Relaxed structures: amorphous SiO2/HfO2 with an oxide layer of 75% Yb and 25% Ca

Each slab has the added oxide between SiO2 below and HfO2 above. Learned potentials melted, quenched and relaxed it. DFT then relaxed only its middle, for up to 12 steps.

A slab (Ca2Hf24O107Si24Yb6), relaxed in r2SCAN:
163
Lattice="10.5 0 0 0 10.5 0 0 0 29" pbc="T T F"
O 0.8 4.905 5.295
O 2.121 7.28 5.279
O 0.813 2.128 5.641
O 3.674 9.359 5.585
O 4.831 1.484 5.689
O 10.127 7.461 5.65
O 3.021 3.514 5.756
Si 0.868 6.426 5.863
O 6.137 9.443 5.92
Si 1.425 3.586 6.044
O 0.05 10.174 6.053
Si 4.831 10.38 6.163
Si 3.241 7.932 6.251
Si 4.372 2.923 6.444
O 5.405 4.219 6.429
O 4.287 6.705 6.436
Si 9.913 8.779 6.604
O 6.742 6.724 6.672
Si 0.687 0.964 6.791
O 8.355 8.876 6.834
Si 6.857 8.357 6.916
Si 5.452 5.758 7.042
O 2.126 0.716 7.533
O 1.055 6.288 7.482
O 1.073 3.748 7.619
O 2.691 8.242 7.769
O 4.603 10.493 7.755
O 10.264 1.556 8.014
O 4.023 2.496 7.988
O 0.096 8.623 8.066
Si 3.498 0.993 8.386
Si 1.317 7.613 8.372
O 6.269 8.581 8.402
O 5.309 5.519 8.649
Si 0.381 2.865 8.773
O 9.858 3.752 9.701
O 1.629 2.514 9.766
O 3.409 0.612 9.942
O 3.416 4.532 9.883
O 1.462 7.306 9.926
Si 6.318 8.343 10
Si 4.744 5.558 10.196
O 5.99 6.858 10.525
Si 2.451 3.579 10.71
O 5.181 9.288 10.667
O 7.674 8.82 10.777
Si 3.866 10.082 11.084
O 5.528 4.499 11.159
O 3.698 6.582 11.223
Si 10.206 4.165 11.258
Si 2.317 7.432 11.293
O 1.288 4.482 11.403
O 2.721 9.013 11.513
O 7.455 2.854 11.81
O 9.562 5.59 11.779
O 3.112 2.727 11.907
O 8.789 0.371 12.002
O 9.918 2.851 12.172
Si 8.253 9.342 12.199
O 4.212 0.412 12.443
Si 6.302 3.846 12.388
Si 8.597 1.947 12.548
O 1.256 7.086 12.472
Si 10.183 6.766 12.736
O 9.384 8.21 12.668
Ca 5.548 7.129 12.805
Si 4.017 1.97 12.982
O 5.354 2.81 13.201
O 6.663 5.07 13.379
O 7.089 9.312 13.375
O 8.383 1.825 14.108
O 10.1 6.211 14.287
O 4.069 7.615 14.311
O 3.397 1.689 14.419
Ca 3.498 9.755 14.643
O 0.42 2.85 15.116
O 7.324 7.488 15.144
Si 7.062 9.103 15.072
Yb 9.768 1.068 15.472
Yb 6.699 5.511 15.464
Hf 10.35 4.618 15.604
O 5.679 9.69 15.688
O 8.488 9.694 15.724
O 1.297 0.393 15.793
Yb 3.104 6.743 15.927
Yb 9.893 7.848 15.926
Yb 2.324 2.267 16.027
O 1.43 8.139 15.965
O 8.433 4.483 16.077
O 1.738 4.938 16.161
O 4.766 5.174 16.15
O 3.471 0.726 17.418
O 10.052 6.19 17.374
O 9.679 1.091 17.564
O 3.565 8.541 17.595
Yb 1.667 9.785 17.604
O 6.785 5.992 17.743
O 6.775 0.766 17.802
O 3.166 3.376 17.841
O 10.344 3.68 17.802
O 10.086 8.862 17.834
O 6.694 3.532 17.948
O 6.823 8.738 17.921
Hf 5.124 10.005 17.936
O 3.217 5.971 18.033
Hf 5.004 4.795 18.144
Hf 8.423 4.753 18.149
Hf 8.4 10.101 18.236
Hf 1.57 4.77 18.278
O 1.439 1.013 19.09
Hf 3.245 1.98 19.321
Hf 10.208 2.117 19.285
Hf 10.23 7.451 19.347
Hf 6.696 2.093 19.352
Hf 6.775 7.353 19.354
Hf 3.308 7.468 19.379
O 4.963 0.906 19.498
O 8.564 6.245 19.539
O 1.308 6.232 19.576
O 5.071 6.24 19.592
O 8.488 0.962 19.734
O 1.583 8.713 19.692
O 1.496 3.438 19.825
O 4.922 3.438 19.786
O 8.54 3.482 19.753
O 4.981 8.769 19.758
O 8.512 8.756 19.844
O 3.249 2.335 21.438
O 6.747 2.337 21.44
O 10.248 2.331 21.442
O 3.249 7.583 21.454
O 6.747 7.584 21.454
O 10.248 7.58 21.452
O 3.248 4.861 21.638
O 6.754 4.861 21.643
O 10.251 4.859 21.639
O 3.249 10.109 21.641
O 6.752 10.109 21.643
O 10.249 10.104 21.646
Hf 1.499 3.746 21.924
Hf 5 3.749 21.924
Hf 8.501 3.747 21.927
Hf 1.5 8.995 21.937
Hf 4.999 8.996 21.937
Hf 8.498 8.994 21.939
Hf 3.25 1.085 23.023
Hf 6.75 1.085 23.024
Hf 10.25 1.08 23.026
Hf 3.25 6.328 23.033
Hf 6.751 6.33 23.035
Hf 10.251 6.327 23.033
O 1.502 2.375 23.394
O 4.996 2.377 23.394
O 8.495 2.373 23.396
O 1.5 7.622 23.409
O 4.998 7.622 23.409
O 8.495 7.621 23.41
O 1.499 5.181 23.454
O 5 5.182 23.453
O 8.505 5.18 23.457
O 1.5 10.437 23.455
O 5 10.438 23.454
O 8.5 10.435 23.459

A slab (Ca2Hf24O107Si24Yb6), relaxed in r2SCAN:
163
Lattice="10.5 0 0 0 10.5 0 0 0 29" pbc="T T F"
O 8.537 1.519 5.248
O 7.627 9.33 5.285
O 7.318 6.586 5.35
O 8.149 4.062 5.523
O 9.685 7.836 5.481
O 0.241 3.421 5.591
O 1.026 5.926 5.755
Si 9.214 2.897 5.907
O 5.529 4.662 5.895
Si 8.112 7.9 5.915
Si 7.677 0.293 5.979
O 2.837 4.144 6.143
Si 7.079 5.138 6.085
Si 0.442 7.311 6.333
O 6.146 0.677 6.413
Si 1.261 4.443 6.392
O 1.574 8.473 6.599
Si 4.309 4.074 6.821
O 4.557 2.524 7.133
O 8.451 0.153 7.397
O 9.367 2.627 7.505
O 7.882 7.853 7.536
Si 5.653 1.527 7.732
O 7.405 5.312 7.677
O 10.353 6.924 7.784
O 3.285 7.091 7.897
O 0.984 4.418 8.012
Si 2.449 8.462 7.983
Si 8.473 1.536 8.265
O 7.002 2.208 8.335
O 4.376 4.827 8.255
O 3.362 9.729 8.331
Si 7.291 6.694 8.525
O 2.388 1.699 8.555
O 5.745 7.101 8.673
Si 4.351 6.326 8.831
Si 0.31 5.601 8.938
O 4.968 0.898 9.021
Si 3.355 0.617 9.153
Ca 2.82 3.581 9.391
O 1.572 8.319 9.373
O 9.409 5.352 9.677
O 8.799 1.285 9.79
O 7.663 6.969 10.08
O 1.255 5.078 10.285
O 3.862 6.169 10.346
O 0.275 10.382 10.386
Si 0.7 8.849 10.639
O 0.248 2.63 10.736
O 10.014 7.749 10.695
O 3.159 0.543 10.765
Si 9.033 6.481 10.823
Si 9.968 1.209 10.886
Si 1.021 3.865 11.501
O 2.541 3.09 11.592
Si 2.943 1.533 12.036
Si 4.164 6.256 12.015
O 1.345 8.836 12.12
O 5.595 5.644 12.289
O 8.68 6.086 12.297
O 9.384 0.989 12.358
Ca 6.787 7.499 12.41
O 4.399 7.905 12.379
O 1.677 0.923 12.83
O 6.824 1.08 12.76
O 0.37 4.363 12.807
O 2.864 5.804 12.807
O 4.261 1.508 12.917
Si 1.545 9.887 13.353
Si 8.267 1.216 13.539
Si 5.521 0.857 13.718
Si 4.264 8.561 13.887
O 5.426 9.707 13.893
Yb 9.037 4.707 13.983
O 2.92 9.431 14.044
O 8.38 2.672 14.23
O 7.077 7.661 14.524
O 0.46 9.839 14.51
O 8.314 0.068 14.662
Yb 2.061 5.999 14.733
O 4.25 7.426 15.035
O 5.682 1.463 15.161
O 0.124 5.147 15.305
O 7.633 4.916 15.468
Hf 7.612 9.06 15.807
Yb 6.049 6.24 15.854
Yb 6.734 3.057 16.029
O 5.075 4.332 16.083
O 2.458 4.608 16.207
O 1.823 7.581 16.193
O 9.338 8.231 16.29
Hf 0.654 9.119 16.322
Hf 0.629 4.413 17.049
O 6.665 7.819 17.141
O 2.24 9.956 17.505
O 7.617 10.16 17.635
Hf 3.873 4.211 17.65
Yb 3.604 8.107 17.683
O 10.34 2.659 17.824
O 4.992 2.432 17.867
O 10.374 6.023 17.911
O 4.545 6.171 17.872
O 4.843 9.849 17.887
O 2.474 2.58 17.979
O 7.617 2.625 17.968
O 10.26 10.013 17.967
Yb 8.623 7.267 18.223
Hf 3.593 0.897 18.311
Hf 8.847 1.074 18.395
O 7.407 5.57 18.491
O 2.081 4.823 18.74
O 2.096 7.915 19.188
Hf 6.301 9.627 19.35
Hf 5.934 6.33 19.442
Hf 6.223 2.544 19.456
Hf 1.036 2.646 19.51
Hf 1.033 9.646 19.483
Hf 0.948 6.244 19.575
O 7.329 7.983 19.726
O 2.207 0.805 19.779
O 7.462 0.889 19.834
O 5.085 4.351 19.811
O 4.912 0.972 19.933
O 10.168 7.931 19.93
O 4.82 8.075 19.862
O 10.191 1.068 19.967
O 10.444 4.371 20.059
O 0.868 2.688 21.598
O 6.115 2.692 21.578
O 0.866 6.192 21.601
O 6.113 6.197 21.58
O 0.867 9.694 21.6
O 6.112 9.703 21.576
O 3.586 2.695 21.782
O 8.84 2.689 21.786
O 3.583 6.196 21.778
O 8.84 6.193 21.788
O 3.584 9.696 21.78
O 8.84 9.692 21.784
Hf 4.703 0.946 22.061
Hf 9.958 0.941 22.081
Hf 4.702 4.446 22.061
Hf 9.955 4.441 22.083
Hf 4.701 7.947 22.059
Hf 9.956 7.944 22.083
Hf 2.122 2.692 23.18
Hf 7.363 2.691 23.167
Hf 2.122 6.194 23.181
Hf 7.363 6.194 23.167
Hf 2.122 9.694 23.181
Hf 7.363 9.694 23.165
O 6.071 0.95 23.537
O 6.07 4.448 23.534
O 6.071 7.953 23.53
O 0.827 0.945 23.558
O 3.271 0.942 23.598
O 8.513 0.94 23.599
O 0.825 4.443 23.557
O 3.269 4.445 23.596
O 8.509 4.441 23.598
O 0.826 7.945 23.558
O 3.27 7.943 23.597
O 8.511 7.944 23.6

A slab (Ca2Hf24O107Si24Yb6), relaxed in r2SCAN:
163
Lattice="10.5 0 0 0 10.5 0 0 0 29" pbc="T T F"
O 0.289 7.352 5.319
O 8.168 8.371 5.318
O 5.524 9.154 5.449
O 7.539 0.433 5.478
O 8.546 5.795 5.527
O 2.95 8.216 5.524
O 7.878 3.098 5.853
Si 9.219 7.242 5.852
Si 7.068 9.426 5.919
O 3.415 0.221 6.18
O 9.895 1.526 6.246
O 10.325 4.081 6.224
Si 1.636 7.568 6.245
Si 4.06 9.236 6.178
Si 8.732 4.411 6.346
Si 8.265 1.59 6.354
O 1.94 2.366 6.373
Si 0.412 2.685 6.789
O 2.099 6.208 7.018
Si 2.875 1.327 7.223
O 1.203 8.597 7.435
O 9.375 7.399 7.469
O 7.112 9.356 7.551
O 4.313 8.902 7.73
O 7.849 1.303 7.933
O 4.19 2.051 7.869
O 8.316 4.594 7.89
O 6.34 6.733 7.98
Si 10.303 8.498 8.233
O 9.588 9.929 8.183
O 1.874 0.763 8.413
O 0.317 2.795 8.418
O 5.764 4.244 8.418
O 3.12 4.274 8.443
Si 2.657 5.803 8.493
Si 8.041 10.284 8.519
Si 6.999 5.303 8.559
Si 5.141 7.722 8.55
Si 4.426 3.384 8.772
O 3.954 6.67 8.949
Si 0.873 1.656 9.425
O 1.634 6.072 9.733
O 0.111 8.196 9.788
O 7.63 5.583 10.01
O 5.542 8.265 10.017
O 7.54 9.942 10.013
O 9.982 1.175 10.187
O 4.576 2.948 10.304
O 1.802 2.152 10.667
Si 1.19 7.351 10.724
O 8.198 3.074 11.032
Si 6.386 9.294 10.998
O 2.567 8.105 11.131
Si 7.736 4.638 11.351
Ca 4.216 6.509 11.403
Si 9.173 1.839 11.496
O 6.091 4.691 11.624
O 5.396 10.307 11.74
Si 5.017 3.482 11.765
O 0.373 7.04 12.056
O 7.093 8.283 12.116
O 1.331 0.068 12.242
Si 1.361 1.662 12.189
O 8.415 0.686 12.31
O 3.718 4.375 12.307
O 10.41 2.375 12.47
O 8.604 5.222 12.498
Yb 3.346 9.657 12.526
Ca 9.54 9.008 12.562
O 5.446 2.425 12.805
O 4.625 7.965 12.97
O 2.492 2.227 13.258
Si 6.153 8.028 13.549
Si 2.916 3.799 13.627
Yb 6.649 0.984 13.668
Yb 10.181 5.78 13.743
O 1.634 4.725 13.836
O 9.289 7.665 14.323
O 6.489 9.381 14.328
O 6.315 6.662 14.386
O 2.824 9.903 14.547
O 3.814 3.798 14.995
O 5.232 1.019 15.292
O 9.564 4.287 15.319
O 7.964 0.978 15.432
O 3.494 6.272 15.52
Yb 3.191 1.251 15.634
Hf 5.398 5.518 15.715
O 0.805 6.516 15.74
Yb 2.588 8.206 15.886
Yb 9.842 2.053 16.046
O 1.499 2.791 16.015
O 7.062 4.469 16.137
Hf 1.967 4.881 16.053
O 0.527 9.227 16.232
Hf 9.56 7.848 16.254
Hf 6.536 10.159 16.307
Si 8.597 4.553 16.626
O 4.583 9.072 16.571
O 7.882 8.755 16.699
O 9.039 5.992 17.368
O 5.606 6.253 17.475
O 9.095 3.31 17.564
O 2.539 0.498 17.729
O 9.873 0.845 17.821
O 2.429 5.383 17.868
O 5.807 0.324 18.061
O 2.314 8.349 18.178
Hf 0.659 9.859 18.195
Hf 4.096 9.623 18.414
O 9.972 8.244 18.56
O 4.173 2.698 19.079
Hf 2.623 6.622 19.344
Hf 9.189 2.034 19.414
O 7.421 3.029 19.439
Hf 5.794 6.451 19.396
Hf 9.515 6.555 19.378
O 4.513 7.962 19.427
Hf 2.411 1.844 19.502
Hf 5.94 1.766 19.515
O 0.677 2.748 19.498
O 0.771 5.882 19.9
O 7.702 5.926 19.892
O 1.005 0.148 19.96
O 4.127 0.344 20.017
O 7.806 0.571 19.964
O 4.207 5.466 19.951
O 2.488 1.59 21.568
O 5.984 1.587 21.566
O 9.487 1.585 21.566
O 2.48 6.838 21.562
O 5.987 6.836 21.564
O 9.489 6.835 21.564
O 2.485 4.312 21.757
O 5.987 4.31 21.758
O 9.487 4.307 21.753
O 2.487 9.564 21.759
O 5.986 9.56 21.756
O 9.487 9.56 21.755
Hf 0.737 0.18 22.049
Hf 7.737 0.178 22.048
Hf 0.735 5.43 22.046
Hf 4.236 5.428 22.045
Hf 7.738 5.427 22.046
Hf 4.237 0.181 22.05
Hf 5.986 2.843 23.149
Hf 9.486 2.843 23.148
Hf 2.485 8.092 23.146
Hf 5.986 8.093 23.146
Hf 9.487 8.092 23.147
Hf 2.486 2.845 23.15
O 0.737 1.552 23.521
O 4.237 1.553 23.523
O 7.736 1.551 23.518
O 0.736 6.801 23.52
O 4.232 6.803 23.513
O 7.738 6.801 23.516
O 0.734 3.994 23.575
O 4.236 3.994 23.575
O 7.738 3.993 23.576
O 0.735 9.243 23.576
O 4.237 9.243 23.576
O 7.735 9.242 23.575

A slab (Ca2Hf24O107Si24Yb6), relaxed in r2SCAN:
163
Lattice="10.5 0 0 0 10.5 0 0 0 29" pbc="T T F"
O 8.62 4.161 5.323
O 5.714 4.137 5.515
O 0.747 5.16 5.481
O 2.702 7.331 5.608
O 5.277 7.773 5.795
O 3.892 2.138 5.943
O 7.341 6.293 5.932
Si 7.195 4.681 5.993
Si 10.064 4.243 6.143
O 3.81 9.864 6.12
O 3.202 4.806 6.231
Si 2.022 5.938 6.198
Si 4.367 3.67 6.366
Si 3.845 8.242 6.363
O 0.061 2.708 6.492
Si 6.628 7.547 6.649
O 7.486 8.92 6.581
O 9.301 0.423 6.761
Si 3.911 0.792 6.901
Si 8.727 9.537 7.412
O 7.202 4.192 7.531
O 9.757 8.275 7.494
Si 9.943 1.676 7.616
O 9.688 4.899 7.594
O 1.394 6.51 7.58
O 2.667 0.768 7.912
O 5.21 1.019 7.897
O 4.679 3.568 7.955
O 3.847 7.892 7.967
O 6.277 7.185 8.216
Si 0.535 7.675 8.301
Si 8.517 4.153 8.451
O 1.433 8.998 8.545
O 8.979 2.593 8.568
O 0.371 0.977 8.747
Si 1.675 0.043 8.949
Si 5.148 2.332 8.884
O 8.257 10.079 8.863
Si 4.896 7.31 9.073
O 6.474 2.666 9.747
O 0.038 6.97 9.67
O 8.224 4.944 9.821
O 4.338 6.07 9.914
O 4.046 2.014 10.057
O 5.179 8.56 10.11
O 2.223 0.161 10.454
Si 8.294 9.859 10.48
O 7.451 0.626 11.028
O 1.987 5.675 11.035
O 7.671 8.471 11.041
Si 0.524 6.361 11.08
O 9.815 9.81 11.092
Si 3.339 1.078 11.184
Si 7.02 2.158 11.214
Si 3.468 6.254 11.305
Si 8.534 4.713 11.391
O 10.079 5.15 11.619
O 3.301 7.852 11.609
Si 4.587 8.83 11.587
O 8.238 3.15 11.68
O 4.365 10.426 11.845
O 0.55 7.602 12.101
O 5.843 2.284 12.329
O 2.902 1.998 12.408
O 7.673 5.643 12.426
Si 10.371 9.06 12.438
O 4.23 5.489 12.47
Hf 7.426 7.593 12.788
O 5.55 8.422 12.861
Yb 4.169 3.513 13.048
O 0.881 10.008 13.223
O 9.111 8.499 13.386
O 7.857 0.46 13.606
Yb 5.735 0.676 13.924
O 2.867 7.795 14.365
O 5.125 2.627 14.82
O 7.088 7.482 14.812
O 2.903 3.917 14.906
Yb 2.024 9.672 14.866
Si 8.478 0.98 14.998
O 9.002 2.509 15.016
O 4.277 9.933 14.959
Yb 4.865 7.921 15.15
Ca 8.349 4.613 15.322
Hf 1.737 6.526 15.384
O 0.575 8.078 15.395
O 0.114 5.238 15.54
Ca 0.803 2.908 15.571
Yb 9.003 8.339 15.648
O 9.631 0.064 15.771
O 7.027 0.62 15.837
Si 3.855 2.912 15.808
O 3.013 1.565 16.076
O 3.783 6.308 16.227
O 4.333 3.67 17.224
O 8.87 6.772 17.183
O 0.868 1.632 17.433
O 8.858 4.026 17.442
O 1.52 6.682 17.447
O 5.162 9.002 17.378
O 1.5 9.515 17.531
O 1.518 4.17 17.619
O 8.46 9.231 17.601
Hf 6.73 10.431 17.702
Yb 3.34 0.217 17.8
Hf 10.271 5.459 17.791
Hf 3.156 5.377 17.853
Hf 10.072 0.257 18
O 5.321 1.21 18.181
O 8.2 1.249 18.165
Hf 1.532 8.152 19.046
Hf 1.333 2.737 19.105
Hf 4.829 2.867 19.141
Hf 8.562 2.966 19.098
O 3.416 6.916 19.1
O 6.713 6.886 19.092
Hf 8.483 7.824 19.064
O 3.063 1.728 19.214
Hf 5.121 8.022 19.191
O 10.3 6.877 19.302
O 6.684 3.679 19.49
O 10.297 9.391 19.529
O 10.191 1.629 19.563
O 10.249 4.214 19.559
O 3.348 4.251 19.586
O 3.26 9.385 19.565
O 6.71 9.461 19.575
O 1.492 3.003 21.211
O 4.99 3.008 21.208
O 8.499 3.003 21.211
O 1.495 8.252 21.219
O 4.994 8.257 21.216
O 8.503 8.252 21.219
O 1.491 0.28 21.414
O 4.992 0.282 21.408
O 8.495 0.279 21.413
O 1.494 5.531 21.412
O 4.995 5.535 21.404
O 8.496 5.532 21.408
Hf 3.244 4.42 21.692
Hf 6.744 4.421 21.691
Hf 10.245 4.418 21.696
Hf 3.241 9.669 21.701
Hf 6.743 9.669 21.7
Hf 10.245 9.666 21.705
Hf 1.492 1.758 22.799
Hf 4.992 1.758 22.793
Hf 8.493 1.755 22.797
Hf 1.495 7.003 22.803
Hf 4.996 7.005 22.798
Hf 8.498 7.002 22.802
O 3.243 0.612 23.223
O 6.741 0.612 23.221
O 10.241 0.61 23.227
O 3.241 3.053 23.167
O 6.741 3.052 23.163
O 10.242 3.051 23.172
O 3.248 5.858 23.22
O 6.745 5.858 23.219
O 10.244 5.856 23.224
O 3.243 8.301 23.175
O 6.746 8.3 23.172
O 10.248 8.299 23.181

A slab (Ca2Hf24O107Si24Yb6), relaxed in r2SCAN:
163
Lattice="10.5 0 0 0 10.5 0 0 0 29" pbc="T T F"
O 6.755 5.609 5.295
O 3.919 6.022 5.285
O 9.316 6.219 5.303
O 10.026 8.776 5.302
O 8.464 3.611 5.47
O 1.366 6.71 5.468
O 8.96 0.891 5.684
Si 8.218 5.173 5.869
Si 10.4 7.28 5.87
O 2.693 2.35 5.982
O 5.055 3.831 6.036
Si 5.292 5.45 5.969
O 0.951 0.298 6.149
Si 9.948 10.167 6.152
Si 2.692 6.386 6.32
Si 8.991 2.382 6.389
O 4.995 1.237 6.677
Si 1.38 1.749 6.748
Si 4.161 2.634 6.654
O 0.071 2.704 6.661
O 3.12 7.67 7.214
O 5.401 6.365 7.336
O 5.299 9.043 7.288
O 2.547 5.173 7.413
O 8.339 5.241 7.488
O 10.437 7.407 7.5
O 8.08 2.36 7.743
O 9.418 9.768 7.65
Si 5.199 0.071 7.803
Si 4.609 7.704 7.871
O 3.86 3.095 8.176
O 1.715 1.569 8.311
O 6.625 0.3 8.51
Si 9.597 8.398 8.5
Si 3.162 4.442 8.741
O 3.906 0.121 8.781
O 8.208 7.57 8.769
Si 7.26 1.71 8.946
Si 8.342 5.941 8.928
O 6.156 2.902 9.161
Si 2.719 0.976 9.511
O 4.755 7.705 9.485
O 4.443 5.137 9.603
O 6.997 5.4 9.652
O 10.457 8.59 9.791
O 2.108 4.186 9.939
Si 5.96 4.252 9.956
O 9.513 5.69 10.08
O 7.981 1.332 10.282
O 3.469 2.13 10.444
Si 4.112 6.692 10.555
O 1.885 0.234 10.701
O 2.591 6.907 10.741
O 9.357 3.3 11.087
Si 2.599 3.256 11.221
Yb 0.548 7.237 11.197
O 5.779 3.912 11.489
Si 8.786 1.855 11.574
Si 9.496 4.816 11.577
O 10.025 0.837 11.668
O 4.914 6.329 11.909
Si 1.083 0.846 12.037
O 1.491 2.496 12.093
O 0.425 5.229 12.2
O 3.422 4.134 12.347
O 8.282 5.269 12.511
Si 4.928 4.805 12.552
O 9.799 8.019 12.59
O 7.875 1.92 12.856
O 1.322 0.264 13.483
Si 8.879 8.348 13.827
O 5.774 4.694 13.902
O 7.37 7.681 13.86
Ca 1.677 4.3 14.125
O 8.906 9.898 14.275
Hf 7.618 5.631 14.357
Yb 7.327 0.883 14.553
O 3.495 5.564 14.815
O 5.563 10.247 14.966
O 9.513 7.41 15.118
Ca 5.444 8.055 15.188
Yb 0.118 0.696 15.276
O 8.615 4.477 15.443
O 0.826 2.708 15.558
O 6.075 2.632 15.694
Hf 4.716 4.426 15.821
O 3.388 2.933 15.855
O 8.706 1.451 16.008
O 6.333 6.086 16.023
Yb 4.511 1.102 16.125
O 2.578 0.242 16.505
Si 9.497 8.229 16.525
O 0.112 9.413 16.559
O 7.962 8.706 16.805
Yb 7.836 3.15 16.861
Hf 1.776 2.883 17.258
O 2.748 4.748 17.603
O 5.424 4.463 17.769
O 10.088 7.315 17.776
O 5.282 7.957 17.846
O 5.636 0.529 17.895
O 2.37 7.867 17.934
Hf 1.7 9.826 17.945
O 0.619 1.148 17.986
O 0.362 4.296 18.034
Hf 6.515 6.144 18.117
Hf 6.765 9.387 18.344
O 8.088 4.983 18.389
Hf 1.467 6.105 18.361
O 3.236 2.214 18.646
O 8.574 2.471 18.88
O 7.586 7.577 19.186
O 8.444 9.958 19.267
Yb 4.102 4.285 19.43
O 3.147 9.827 19.37
Hf 4.499 0.949 19.542
Hf 9.773 1.017 19.472
Hf 9.538 4.201 19.503
Hf 3.973 7.882 19.481
Hf 9.425 8.037 19.605
O 2.804 6.198 19.805
O 0.354 9.568 19.846
O 5.389 6.183 19.869
O 0.025 6.169 19.97
O 5.582 9.546 20.038
O 5.438 2.618 20.088
O 0.292 2.663 20.129
O 4.3 0.884 21.648
O 9.55 0.89 21.646
O 4.304 4.385 21.648
O 9.554 4.391 21.647
O 9.557 7.883 21.649
O 4.306 7.89 21.651
O 1.575 0.884 21.841
O 6.825 0.886 21.845
O 1.579 4.385 21.844
O 6.829 4.386 21.842
O 1.584 7.884 21.842
O 6.831 7.883 21.844
Hf 0.461 2.635 22.129
Hf 5.711 2.636 22.132
Hf 0.463 6.136 22.132
Hf 5.715 6.135 22.133
Hf 0.464 9.633 22.128
Hf 5.712 9.634 22.133
Hf 3.046 0.883 23.231
Hf 8.296 0.885 23.23
Hf 3.046 4.383 23.232
Hf 8.298 4.385 23.232
Hf 3.05 7.884 23.233
Hf 8.3 7.884 23.232
O 4.338 2.634 23.601
O 9.588 2.638 23.598
O 4.341 6.132 23.602
O 9.592 6.135 23.604
O 4.341 9.636 23.606
O 9.59 9.637 23.596
O 1.897 2.632 23.658
O 7.148 2.637 23.659
O 1.9 6.135 23.662
O 7.151 6.135 23.661
O 1.899 9.633 23.658
O 7.15 9.633 23.659

A slab (Ca2Hf24O107Si24Yb6), relaxed in r2SCAN:
163
Lattice="10.5 0 0 0 10.5 0 0 0 29" pbc="T T F"
O 10.09 9.16 5.286
O 9.346 1.275 5.37
O 10.116 6.56 5.355
O 9.196 4.045 5.501
O 2.081 8.043 5.595
Si 0.441 7.893 5.867
O 7.469 5.895 6.036
Si 9.087 5.543 6.146
Si 9.2 10.285 6.061
O 4.703 9.292 6.185
O 7.614 9.796 6.158
Si 9.341 2.633 6.29
O 4.55 5.86 6.342
O 5.853 1.203 6.352
Si 3.198 8.731 6.667
Si 6.062 10.117 6.697
O 5.995 3.833 6.813
Si 6.083 5.442 6.809
O 0.166 2.857 7.193
Si 6.465 2.39 7.295
O 8.076 2.392 7.27
O 2.293 9.936 7.261
Si 3.392 6.002 7.543
O 0.282 7.858 7.508
O 10.027 10.475 7.467
O 1.754 5.787 7.61
O 9.614 5.577 7.723
O 3.493 7.612 7.82
Si 1.002 10.329 8.161
O 6.267 6.156 8.252
Si 0.398 6.431 8.319
O 6.15 9.936 8.313
O 3.85 4.76 8.513
O 1.461 1.271 8.742
Si 0.568 2.601 8.735
O 6.029 2.026 8.813
O 1.573 3.736 9.262
Si 5.899 0.555 9.521
O 1.466 9.355 9.47
O 9.758 2.901 9.738
Si 6.981 5.971 9.693
Si 3.019 4.173 9.841
O 8.311 6.919 9.834
O 0.427 6.774 9.902
O 4.359 0.418 10.113
O 7.527 4.455 10.074
O 9.957 10.369 10.481
O 3.657 2.884 10.611
O 6.98 0.44 10.665
O 5.861 6.609 10.654
Si 8.878 3.807 10.789
Si 0.978 10.128 10.831
O 2.81 5.365 10.885
Si 9.535 6.72 10.878
Si 3.484 1.347 11.13
O 1.845 1.003 11.196
Yb 2.399 7.379 11.166
O 9.649 5.166 11.358
Yb 8.38 9.98 11.762
O 9.522 7.827 12.006
Si 5.809 7.389 12.081
O 1.497 9.218 12.086
O 8.616 3.007 12.195
O 4.21 7.766 12.286
O 6.798 8.608 12.321
O 3.815 1.031 12.677
O 9.798 0.807 12.995
O 6.203 6.146 13.103
O 1.716 6.602 13.051
O 0.617 3.105 13.192
Si 9.617 2.384 13.356
Yb 1.485 0.495 13.568
Hf 1.635 4.754 13.724
O 3.51 4.743 14.31
Yb 3.273 7.621 14.282
Ca 9.611 7.792 14.297
Yb 4.469 0.728 14.655
Si 6.338 6.357 14.687
O 9.257 2.487 14.936
O 2.968 9.607 14.923
O 0.349 9.704 14.883
O 2.5 1.719 15.073
O 5.248 2.62 15.078
O 5.147 7.418 15.142
O 0.553 5.485 15.215
O 7.6 7.198 15.202
Si 4.618 4.073 15.388
O 5.952 5.015 15.487
O 6.14 10.285 15.642
O 2.197 7.314 16.135
Hf 1.468 9.325 16.402
Si 0.823 6.479 16.486
O 10.301 7.764 16.498
Hf 6.233 8.543 16.483
O 3.753 3.972 16.747
Ca 6.545 1.704 16.926
Hf 9.715 2.062 16.888
Hf 2.624 2.335 16.955
O 0.863 3.376 17.106
O 8.668 0.422 17.189
O 1.093 0.748 17.256
O 4.221 1.18 17.493
O 8.232 3.183 17.599
O 4.695 8.576 17.648
O 7.553 7.909 17.858
O 0.837 5.833 17.956
Yb 9.274 9.115 18.253
O 0.994 9.03 18.415
O 10.124 2.225 19.128
O 2.368 2.377 19.121
Hf 0.872 3.928 19.086
O 6.227 2.273 19.251
Hf 1.002 0.563 19.398
Hf 4.463 1.356 19.5
Hf 7.734 6.622 19.525
Hf 7.987 3.169 19.572
O 9.579 7.456 19.63
Hf 4.576 8.532 19.616
O 6.867 4.829 19.713
Hf 1.121 7.036 19.653
O 9.6 4.685 19.932
O 5.631 10.271 19.852
O 2.178 5.131 19.963
O 2.81 7.797 19.955
O 9.787 10.261 19.986
O 2.878 10.432 19.96
O 6.174 7.566 20.084
O 0.916 1.124 21.587
O 4.427 1.119 21.591
O 7.927 1.123 21.589
O 0.911 6.372 21.584
O 4.426 6.368 21.586
O 7.915 6.374 21.587
O 0.916 3.848 21.778
O 4.419 3.842 21.775
O 7.917 3.847 21.78
O 0.921 9.098 21.773
O 4.424 9.095 21.779
O 7.922 9.096 21.784
Hf 2.668 4.961 22.065
Hf 6.168 4.965 22.07
Hf 9.665 4.966 22.068
Hf 2.672 10.214 22.07
Hf 6.175 10.214 22.073
Hf 9.672 10.218 22.071
Hf 0.917 2.381 23.169
Hf 4.42 2.381 23.17
Hf 7.919 2.38 23.17
Hf 0.918 7.631 23.164
Hf 4.421 7.628 23.167
Hf 7.921 7.628 23.171
O 2.669 1.089 23.538
O 6.176 1.09 23.542
O 9.672 1.09 23.544
O 2.668 6.339 23.529
O 6.17 6.339 23.543
O 9.666 6.34 23.54
O 2.668 3.53 23.595
O 6.165 3.531 23.599
O 9.667 3.532 23.597
O 2.669 8.778 23.596
O 6.169 8.78 23.601
O 9.675 8.781 23.597
